Relaxed structures from a DFT study of one Ne atom in hydrogenated amorphous silicon, with 10% H (modelled as H12Si108)

They can include metastable forms, forms that only their symmetry keeps from distorting, and reference structures, such as a clean host or a free molecule. Many lattices were held, and may come from another functional. Learned potentials proposed many of the starting structures, and made any amorphous part.

A cell of the film with one added Ne (12 H, 1 Ne and 108 Si atoms), relaxed in r2SCAN+rVV10:
121
Lattice="13.2892 -0.4095 0.0703 -0.408 13.0607 -0.1195 0.0644 -0.1199 13.4596" pbc="T T T"
Si 1.001 12.873 -0.019
Si 10.594 8.296 0.423
Si 4.32 8.364 0.391
Si 9.884 10.551 0.361
Si 4.538 11.736 0.436
Si 6.644 12.691 0.361
Si 1.477 3.193 0.797
Si 8.894 6.666 0.8
Si 7.581 10.567 0.766
Si 3.583 0.476 0.898
Si 9.894 2.327 0.914
Si 4.287 6.094 0.976
Si 7.549 1.923 1.132
Si 10.234 4.651 1.444
Si 12.628 4.775 1.449
Si 0.43 1.254 1.657
Si 1.475 9.917 1.938
Si 3.861 10.068 1.961
Si 11.437 1.035 2.161
Si 10.737 11.73 2.208
Si 11.558 8.354 2.527
Si 2.142 4.008 2.899
Si 7.922 7.382 2.857
Si 12.612 10.397 2.859
Si 6.394 3.125 3.019
Si 3.214 6.072 3.016
Si 12.854 6.483 3.022
Si 7.416 9.823 2.989
Si 1.67 7.843 3.121
Si 3.694 0.516 3.247
Ne 6.802 -0.216 3.253
Si 4.076 2.777 3.659
Si 1.462 0.598 3.775
Si 10.155 4.244 3.789
Si 6.806 5.44 3.858
Si 5.23 10.051 3.865
Si 9.167 11.267 3.943
Si 11.532 2.369 4.111
Si 9.869 7.873 4.077
Si 0.411 3.537 4.524
Si 11.218 6.079 4.713
Si 0.007 11.865 4.701
Si 4.182 12.003 4.698
Si 4.772 6.188 4.809
Si 7.338 2.179 5.04
H 2.911 11.326 5.124
Si 8.315 4.294 5.245
Si 8.862 0.21 5.299
Si 2.269 8.454 5.315
Si 4.712 8.431 5.486
Si 9.894 9.664 5.529
Si 1.349 1.814 5.827
Si 13.124 4.976 5.868
Si 10.906 1.143 6
Si 3.591 2.921 6.01
Si 0.858 10.157 6.001
Si 12.764 -0.221 6.579
Si 3.532 5.218 6.594
Si 1.634 6.591 6.564
Si 5.692 2.078 6.792
Si 7.986 10.06 6.83
Si 5.434 -0.205 6.855
Si 11.925 9.382 6.874
Si 11.254 5.591 7.043
Si 7.291 12.316 6.984
Si 8.959 5.171 7.332
Si 6.254 8.566 7.407
Si 1.741 10.941 7.982
Si 10.486 1.81 8.192
Si 11.923 7.467 8.21
Si 11.75 11.254 8.245
H 0.921 12.148 8.314
Si 7.43 6.683 8.422
Si 3.88 11.736 8.441
Si 9.466 10.869 8.468
Si 0.833 7.299 8.623
Si 6.735 2.716 8.849
Si 9.177 -0.007 8.859
Si 8.951 3.437 8.906
H 11.75 1.842 8.992
Si 3.855 5.358 8.952
Si 5.257 9.931 9.055
H 3.003 4.191 9.333
Si 6.09 4.925 9.345
H 0.777 6.178 9.612
Si 1.58 9.245 9.602
H 3.309 2.421 10.029
H 11.173 5.318 10.03
Si 10.946 6.79 10.228
Si 8.723 7.448 10.332
Si 8.91 9.792 10.422
Si 3.702 9.035 10.477
Si 2.936 12.513 10.541
Si 12.3 11.227 10.579
H 0.85 1.476 10.811
Si 6.688 10.435 10.844
Si 6.24 1.659 10.909
Si 3.801 6.784 10.897
Si 3.945 1.637 11.123
Si 1.121 0.069 11.239
Si 9.433 0.058 11.193
Si 9.084 3.729 11.301
Si 0.067 9.716 11.331
Si 5.783 5.695 11.509
Si 6.81 12.701 11.516
Si 10.25 11.23 11.68
H 11.862 2.052 11.824
H 9.686 5.006 11.777
H 0.36 5.253 11.821
Si 10.39 1.973 12.088
Si 3.446 10.758 12.053
Si 12.108 7.501 12.153
Si 7.56 6.998 12.361
Si 7.187 3.032 12.605
Si 6.392 9.034 12.76
Si 0.274 6.245 12.946
H 0.861 3.583 13.034
Si 2.647 6.767 12.958
Si 1.371 10.444 13.148
Si 5.242 4.198 13.213
Si 3.649 2.448 13.288

A cell of the film with one added Ne (12 H, 1 Ne and 108 Si atoms), relaxed in r2SCAN+rVV10:
121
Lattice="13.2892 -0.4095 0.0703 -0.408 13.0607 -0.1195 0.0644 -0.1199 13.4596" pbc="T T T"
Si 1.01 12.949 -0.038
Si 10.588 8.26 0.414
Si 4.231 8.369 0.353
Si 9.887 10.528 0.354
Si 4.548 11.766 0.441
Si 6.656 12.699 0.466
Ne 0.267 8.292 0.687
Si 1.482 3.215 0.821
Si 8.876 6.654 0.8
Si 7.583 10.555 0.77
Si 3.599 0.517 0.88
Si 9.896 2.326 0.925
Si 4.234 6.107 0.951
Si 7.55 1.934 1.177
Si 10.225 4.647 1.446
Si 12.611 4.78 1.428
Si 0.442 1.276 1.678
Si 3.908 10.094 1.964
Si 1.549 10.096 2.054
Si 11.445 1.042 2.165
Si 10.73 11.735 2.196
Si 11.517 8.352 2.556
Si 2.124 4.058 2.913
Si 7.912 7.374 2.857
Si 12.587 10.409 2.887
Si 6.368 3.149 3.016
Si 3.186 6.134 3.012
Si 12.855 6.487 3.049
Si 7.439 9.813 2.982
Si 3.719 0.558 3.224
Si 1.668 7.934 3.174
Si 4.057 2.82 3.66
Si 1.484 0.606 3.784
Si 10.139 4.238 3.786
Si 6.796 5.447 3.864
Si 5.28 10.083 3.859
Si 9.157 11.269 3.924
Si 11.524 2.373 4.118
Si 9.837 7.874 4.104
Si 0.401 3.553 4.531
Si 4.265 12.061 4.65
Si 11.192 6.079 4.71
Si 0.008 11.889 4.714
Si 4.765 6.226 4.792
Si 7.295 2.16 5.014
H 2.99 11.36 5.045
Si 8.297 4.274 5.241
Si 8.809 0.2 5.257
Si 2.285 8.487 5.364
Si 4.726 8.47 5.49
Si 9.883 9.685 5.529
Si 1.344 1.832 5.832
Si 13.129 5.008 5.854
Si 10.866 1.131 5.984
Si 3.587 2.94 6.014
Si 0.864 10.19 6.02
Si 12.749 -0.205 6.589
Si 3.533 5.244 6.575
Si 1.632 6.615 6.589
Si 5.685 2.088 6.801
Si 7.982 10.072 6.84
Si 5.432 -0.193 6.853
Si 11.921 9.408 6.863
Si 11.252 5.588 7.033
Si 7.285 12.326 6.984
Si 8.951 5.162 7.327
Si 6.25 8.58 7.417
Si 1.728 10.97 8.008
Si 10.472 1.807 8.182
Si 11.908 7.482 8.175
Si 11.744 11.26 8.261
H 0.919 12.187 8.332
Si 7.411 6.679 8.412
Si 3.876 11.752 8.439
Si 9.459 10.879 8.478
Si 0.812 7.324 8.641
Si 9.161 -0.001 8.87
Si 6.743 2.702 8.861
Si 8.953 3.439 8.913
Si 3.862 5.371 8.925
H 11.75 1.833 8.961
Si 5.257 9.955 9.066
H 2.969 4.232 9.3
Si 6.085 4.909 9.343
H 0.742 6.208 9.634
Si 1.565 9.268 9.626
H 3.345 2.462 10.019
H 11.113 5.338 9.964
Si 10.89 6.812 10.163
Si 8.68 7.466 10.321
Si 8.89 9.805 10.428
Si 3.696 9.055 10.481
Si 2.94 12.546 10.536
Si 12.309 11.205 10.598
H 0.828 1.475 10.742
Si 6.251 1.661 10.94
Si 3.822 6.795 10.86
Si 6.675 10.458 10.874
Si 3.954 1.67 11.124
Si 1.117 0.087 11.218
Si 9.426 0.057 11.208
Si 9.097 3.73 11.31
Si 0.08 9.704 11.392
Si 5.788 5.695 11.502
Si 6.814 12.713 11.598
H 0.196 5.013 11.683
Si 10.251 11.228 11.681
H 11.869 2.036 11.845
H 9.706 5.007 11.779
Si 10.395 1.967 12.099
Si 12.069 7.438 12.078
Si 3.458 10.795 12.051
Si 7.543 7.009 12.365
Si 7.202 3.039 12.628
Si 0.192 6.05 12.762
Si 6.355 9.038 12.77
Si 2.601 6.645 12.864
H 0.859 3.558 13.045
Si 5.26 4.219 13.226
Si 1.406 10.536 13.197
Si 3.656 2.489 13.286

A cell of the film with one added Ne (12 H, 1 Ne and 108 Si atoms), relaxed in r2SCAN+rVV10:
121
Lattice="13.2892 -0.4095 0.0703 -0.408 13.0607 -0.1195 0.0644 -0.1199 13.4596" pbc="T T T"
Si 1.065 12.82 0.013
Si 4.332 8.331 0.41
Si 10.611 8.261 0.432
Si 9.909 10.518 0.35
Si 4.561 11.696 0.463
Si 6.664 12.65 0.476
Si 1.481 3.131 0.817
Si 8.91 6.629 0.808
Si 7.612 10.519 0.78
Si 3.629 0.452 0.905
Si 9.924 2.3 0.918
Si 4.285 6.065 0.996
Si 7.573 1.893 1.188
Si 10.249 4.62 1.456
Si 12.641 4.742 1.475
Si 0.486 1.188 1.723
Si 1.488 9.878 1.954
Si 3.871 10.033 1.98
Si 11.475 1.013 2.199
Si 10.752 11.702 2.209
Si 11.572 8.326 2.538
Si 2.133 3.979 2.91
Si 7.942 7.333 2.867
Si 12.627 10.369 2.867
Si 6.386 3.107 3.027
Si 3.217 6.038 3.037
Si 12.863 6.456 3.04
Si 7.447 9.765 2.987
Si 1.679 7.812 3.141
Si 3.764 0.505 3.245
Si 4.077 2.767 3.675
Si 1.533 0.55 3.816
Si 10.161 4.21 3.799
Si 6.815 5.406 3.872
Si 5.278 10.024 3.858
Si 9.171 11.221 3.928
Si 11.534 2.338 4.142
Si 9.884 7.836 4.085
Si 0.416 3.5 4.547
Si 11.225 6.042 4.73
Si 0.034 11.831 4.711
Si 4.288 12.002 4.667
Si 4.784 6.163 4.823
Si 7.309 2.116 5.025
H 3.005 11.31 5.055
Si 8.314 4.231 5.246
Si 8.822 0.155 5.259
Si 2.289 8.429 5.328
Si 4.734 8.413 5.493
Si 9.905 9.632 5.529
Si 1.362 1.781 5.849
Si 13.134 4.946 5.882
Si 10.874 1.087 5.999
Si 3.598 2.893 6.03
Si 0.872 10.123 6.014
Si 12.761 -0.256 6.58
Si 3.546 5.192 6.611
Si 1.647 6.563 6.573
Si 5.04 12.817 6.746
Si 5.693 2.038 6.811
Si 7.997 10.021 6.829
Si 11.935 9.342 6.876
Si 7.299 12.274 6.981
Si 11.258 5.549 7.056
Si 8.959 5.12 7.331
Si 6.27 8.527 7.42
Si 1.751 10.903 7.996
Si 10.469 1.762 8.196
Si 11.928 7.428 8.22
Si 11.761 11.21 8.247
H 0.94 12.115 8.327
Si 7.434 6.632 8.429
Si 3.896 11.686 8.441
Si 9.472 10.837 8.468
Si 0.84 7.263 8.632
Si 9.157 -0.048 8.871
Si 6.732 2.666 8.872
Si 8.94 3.399 8.915
H 11.747 1.787 8.973
Si 3.856 5.319 8.97
Si 5.278 9.894 9.069
H 2.997 4.153 9.343
Si 6.089 4.88 9.364
H 0.784 6.14 9.619
Si 1.598 9.203 9.614
H 3.331 2.366 10.016
H 11.166 5.28 10.044
Si 10.951 6.754 10.24
Si 8.725 7.406 10.337
Si 8.897 9.748 10.411
Si 3.721 8.991 10.486
Si 2.979 12.458 10.547
Si 12.322 11.16 10.577
H 0.877 1.391 10.832
Si 6.25 1.609 10.948
Si 3.808 6.743 10.915
Si 6.691 10.412 10.872
Si 3.954 1.592 11.126
Si 1.173 -0.017 11.248
Si 9.433 0.03 11.204
Si 8.983 3.747 11.305
Si 0.09 9.66 11.349
Si 5.79 5.656 11.527
Si 6.826 12.665 11.605
H 11.745 2.24 11.696
Si 10.248 11.168 11.651
H 9.643 4.994 11.783
H 0.383 5.199 11.848
Si 10.31 2.018 12.053
Si 3.483 10.712 12.068
Si 12.122 7.45 12.166
Si 7.568 6.963 12.373
Si 7.156 2.997 12.654
Si 6.404 8.999 12.776
Ne 12.157 0.225 12.918
Si 0.287 6.199 12.966
Si 2.652 6.742 12.976
H 0.812 3.488 13.071
Si 5.221 4.168 13.232
Si 1.406 10.39 13.162
Si 3.641 2.415 13.284
